Relaxed structures: P-3m1 Ta2C(0001) on P4/nmm NaMgAs(001)

12 cells of Ta2C(0001) on 5 of NaMgAs(001), with [11-20] along [110]; the film is strained by −0.5% and −4.3% in the plane and +1.8% along its normal. The learned potential PET-MAD placed the film on the substrate, for up to three pairs of terminations. DFT then relaxed up to 6 Å on each side of the interface, with the rest of the substrate held and the rest of the film rigid, and the same atoms of each slab alone.

The interface (30 As, 36 C, 30 Mg, 30 Na and 72 Ta atoms), relaxed in r2SCAN+rVV10:
198
Lattice="4.3654 4.3654 0 -13.0961 8.7307 0 0 0 48" pbc="T T F"
Na -0.007 2.186 6.824
Na -8.737 6.552 6.824
Na -4.372 6.552 6.824
Na -0.007 6.552 6.824
Na -8.737 10.917 6.824
As -2.193 4.369 7.744
As 2.172 4.369 7.744
As -10.924 8.734 7.744
As -6.559 8.734 7.744
As -2.193 8.734 7.744
Mg -2.192 2.184 9.303
Mg 2.173 2.184 9.303
Mg -4.378 4.365 9.302
Mg -0.012 4.365 9.302
Mg 4.353 4.365 9.302
Mg -6.558 6.549 9.303
Mg -2.192 6.549 9.303
Mg -8.743 8.73 9.302
Mg -4.378 8.73 9.302
Mg -6.558 10.915 9.303
As -0.008 2.185 10.832
As -8.738 6.55 10.832
As -4.373 6.55 10.832
As -0.008 6.55 10.832
As -8.738 10.916 10.832
Na -6.548 4.365 11.846
Na -2.183 4.365 11.846
Na 2.183 4.365 11.846
Na -10.913 8.731 11.846
Na -6.548 8.731 11.846
Na 0 2.183 13.755
Na -8.731 6.548 13.755
Na -4.365 6.548 13.755
Na 0 6.548 13.755
Na -8.731 10.913 13.755
As -6.548 4.365 14.8
As -2.183 4.365 14.8
As 2.183 4.365 14.8
As -10.913 8.731 14.8
As -6.548 8.731 14.8
Mg 0 0 16.343
Mg -2.183 2.183 16.343
Mg 2.183 2.183 16.343
Mg -4.365 4.365 16.343
Mg 0 4.365 16.343
Mg -6.548 6.548 16.343
Mg -2.183 6.548 16.343
Mg -8.731 8.731 16.343
Mg -4.365 8.731 16.343
Mg -6.548 10.913 16.343
As 0 2.183 17.885
As -8.731 6.548 17.885
As -4.365 6.548 17.885
As 0 6.548 17.885
As -8.731 10.913 17.885
Na -6.548 4.365 18.93
Na -2.183 4.365 18.93
Na 2.183 4.365 18.93
Na -10.913 8.731 18.93
Na -6.548 8.731 18.93
Na 0 2.183 20.839
Na -8.731 6.548 20.839
Na -4.365 6.548 20.839
Na 0 6.548 20.839
Na -8.731 10.913 20.839
As -6.549 4.366 21.869
As -2.175 4.357 21.881
As 2.182 4.354 21.921
As -10.922 8.736 21.92
As -6.569 8.739 21.901
Mg -2.183 2.189 23.45
Mg -4.368 4.368 23.409
Mg -6.555 6.542 23.436
Mg -2.185 6.549 23.409
Mg -4.363 8.732 23.427
Mg 2.177 2.179 23.49
Mg -0.01 4.36 23.459
Mg 4.358 4.362 23.473
Mg -8.738 8.729 23.478
Mg -6.554 10.909 23.461
As -0.003 6.548 25.017
As -4.373 6.552 24.986
As -0.019 2.194 25.089
As -8.721 6.531 25.059
As -8.735 10.906 25.084
Na -2.275 4.444 25.797
Na 2.175 4.401 25.811
Na -2.115 8.649 25.793
Na -10.956 8.682 25.805
Na -6.513 8.722 25.807
Ta -8.642 10.957 28.384
Ta -0.621 0.791 28.525
Ta 1.529 2.942 28.544
Ta -4.278 4.412 28.538
Ta 0.814 5.868 28.476
Ta -2.092 6.594 28.537
Ta -4.997 7.312 28.484
Ta -7.934 8.037 28.55
Ta -5.717 10.255 28.53
Ta -1.36 3.678 28.576
Ta -7.188 5.144 28.582
Ta -10.82 8.782 28.642
C 1.046 1.27 29.828
C -1.862 1.982 29.787
C 3.242 3.444 29.752
C 0.335 4.181 29.792
C -2.582 4.899 29.803
C -5.49 5.633 29.794
C -8.411 6.361 29.813
C -0.4 7.083 29.78
C -3.314 7.807 29.792
C -6.217 8.537 29.769
C -9.116 9.281 29.796
C -6.959 11.436 29.789
Ta 2.021 4.663 31.039
Ta -7.441 9.761 31.038
Ta -0.171 2.486 31.072
Ta -3.08 3.203 31.052
Ta -0.887 5.397 31.053
Ta -3.806 6.122 31.057
Ta -6.709 6.851 31.055
Ta -9.62 7.571 31.08
Ta -1.615 8.297 31.061
Ta -4.535 9.027 31.052
Ta -10.34 10.496 31.056
Ta -8.178 12.658 31.051
Ta -0.685 0.822 33.518
Ta 1.497 3.005 33.518
Ta -1.413 3.732 33.518
Ta -4.323 4.46 33.518
Ta -7.233 5.187 33.518
Ta 0.77 5.915 33.518
Ta -2.14 6.643 33.518
Ta -5.051 7.37 33.518
Ta -7.961 8.098 33.518
Ta -10.871 8.825 33.518
Ta -5.778 10.28 33.518
Ta -8.688 11.008 33.518
C 1.01 1.31 34.802
C -1.901 2.038 34.802
C 3.192 3.493 34.802
C 0.282 4.221 34.802
C -2.628 4.948 34.802
C -5.539 5.676 34.802
C -8.449 6.403 34.802
C -0.446 7.131 34.802
C -3.356 7.858 34.802
C -6.266 8.586 34.802
C -9.176 9.313 34.802
C -6.994 11.496 34.802
Ta -0.205 2.527 36.085
Ta -3.115 3.254 36.085
Ta 1.978 4.709 36.085
Ta -0.932 5.437 36.085
Ta -3.843 6.165 36.085
Ta -6.753 6.892 36.085
Ta -9.663 7.62 36.085
Ta -1.66 8.347 36.085
Ta -4.57 9.075 36.085
Ta -7.481 9.802 36.085
Ta -10.391 10.53 36.085
Ta -8.208 12.713 36.085
Ta -0.718 0.852 38.522
Ta 1.465 3.035 38.522
Ta -1.446 3.762 38.522
Ta -4.356 4.49 38.522
Ta -7.266 5.217 38.522
Ta 0.737 5.945 38.522
Ta -2.173 6.673 38.522
Ta -5.083 7.4 38.522
Ta -7.994 8.128 38.522
Ta -10.904 8.855 38.522
Ta -5.811 10.31 38.522
Ta -8.721 11.038 38.522
C 0.975 1.344 39.813
C -1.935 2.071 39.813
C 3.158 3.526 39.813
C 0.247 4.254 39.813
C -2.663 4.981 39.813
C -5.573 5.709 39.813
C -8.483 6.437 39.813
C -0.48 7.164 39.813
C -3.391 7.892 39.813
C -6.301 8.619 39.813
C -9.211 9.347 39.813
C -7.028 11.53 39.813
Ta -0.239 2.56 41.11
Ta -3.149 3.287 41.11
Ta 1.944 4.742 41.11
Ta -0.967 5.47 41.11
Ta -3.877 6.198 41.11
Ta -6.787 6.925 41.11
Ta -9.697 7.653 41.11
Ta -1.694 8.38 41.11
Ta -4.604 9.108 41.11
Ta -7.515 9.835 41.11
Ta -10.425 10.563 41.11
Ta -8.242 12.746 41.11

The strained slab of P-3m1 Ta2C(0001) alone (36 C and 72 Ta atoms), relaxed in r2SCAN+rVV10:
108
Lattice="4.3654 4.3654 0 -13.0961 8.7307 0 0 0 25.92" pbc="T T F"
Ta -0.635 0.769 6.697
Ta 1.547 2.952 6.697
Ta -1.363 3.679 6.697
Ta -4.273 4.407 6.697
Ta -7.183 5.135 6.697
Ta 0.82 5.862 6.697
Ta -2.09 6.59 6.697
Ta -5.001 7.317 6.697
Ta -7.911 8.045 6.697
Ta -10.821 8.772 6.697
Ta -5.728 10.227 6.697
Ta -8.639 10.955 6.697
C 1.057 1.258 7.95
C -1.853 1.986 7.95
C 3.24 3.441 7.95
C 0.329 4.169 7.95
C -2.581 4.896 7.95
C -5.491 5.624 7.95
C -8.401 6.351 7.95
C -0.398 7.079 7.95
C -3.308 7.806 7.95
C -6.219 8.534 7.95
C -9.129 9.262 7.95
C -6.946 11.444 7.95
Ta -0.163 2.477 9.215
Ta -3.073 3.205 9.215
Ta 2.02 4.66 9.215
Ta -0.89 5.387 9.215
Ta -3.801 6.115 9.215
Ta -6.711 6.843 9.215
Ta -9.621 7.57 9.215
Ta -1.618 8.298 9.215
Ta -4.528 9.025 9.215
Ta -7.438 9.753 9.215
Ta -10.349 10.48 9.215
Ta -8.166 12.663 9.215
Ta -0.682 0.816 11.676
Ta 1.501 2.999 11.676
Ta -1.409 3.726 11.676
Ta -4.32 4.454 11.676
Ta -7.23 5.181 11.676
Ta 0.773 5.909 11.676
Ta -2.137 6.637 11.676
Ta -5.047 7.364 11.676
Ta -7.957 8.092 11.676
Ta -10.868 8.819 11.676
Ta -5.775 10.274 11.676
Ta -8.685 11.002 11.676
C 1.013 1.304 12.96
C -1.897 2.032 12.96
C 3.196 3.487 12.96
C 0.285 4.215 12.96
C -2.625 4.942 12.96
C -5.535 5.67 12.96
C -8.445 6.397 12.96
C -0.442 7.125 12.96
C -3.352 7.852 12.96
C -6.263 8.58 12.96
C -9.173 9.307 12.96
C -6.99 11.49 12.96
Ta -0.202 2.521 14.243
Ta -3.112 3.248 14.243
Ta 1.981 4.704 14.243
Ta -0.929 5.431 14.243
Ta -3.839 6.159 14.243
Ta -6.75 6.886 14.243
Ta -9.66 7.614 14.243
Ta -1.657 8.341 14.243
Ta -4.567 9.069 14.243
Ta -7.477 9.796 14.243
Ta -10.387 10.524 14.243
Ta -8.205 12.707 14.243
Ta -0.715 0.846 16.68
Ta 1.468 3.029 16.68
Ta -1.442 3.756 16.68
Ta -4.352 4.484 16.68
Ta -7.263 5.211 16.68
Ta 0.741 5.939 16.68
Ta -2.17 6.666 16.68
Ta -5.08 7.394 16.68
Ta -7.99 8.122 16.68
Ta -10.9 8.849 16.68
Ta -5.808 10.304 16.68
Ta -8.718 11.032 16.68
C 0.978 1.338 17.971
C -1.932 2.065 17.971
C 3.161 3.52 17.971
C 0.251 4.248 17.971
C -2.66 4.975 17.971
C -5.57 5.703 17.971
C -8.48 6.431 17.971
C -0.477 7.158 17.971
C -3.387 7.886 17.971
C -6.297 8.613 17.971
C -9.208 9.341 17.971
C -7.025 11.524 17.971
Ta -0.236 2.554 19.268
Ta -3.146 3.281 19.268
Ta 1.947 4.736 19.268
Ta -0.963 5.464 19.268
Ta -3.873 6.192 19.268
Ta -6.784 6.919 19.268
Ta -9.694 7.647 19.268
Ta -1.691 8.374 19.268
Ta -4.601 9.102 19.268
Ta -7.511 9.829 19.268
Ta -10.422 10.557 19.268
Ta -8.239 12.74 19.268
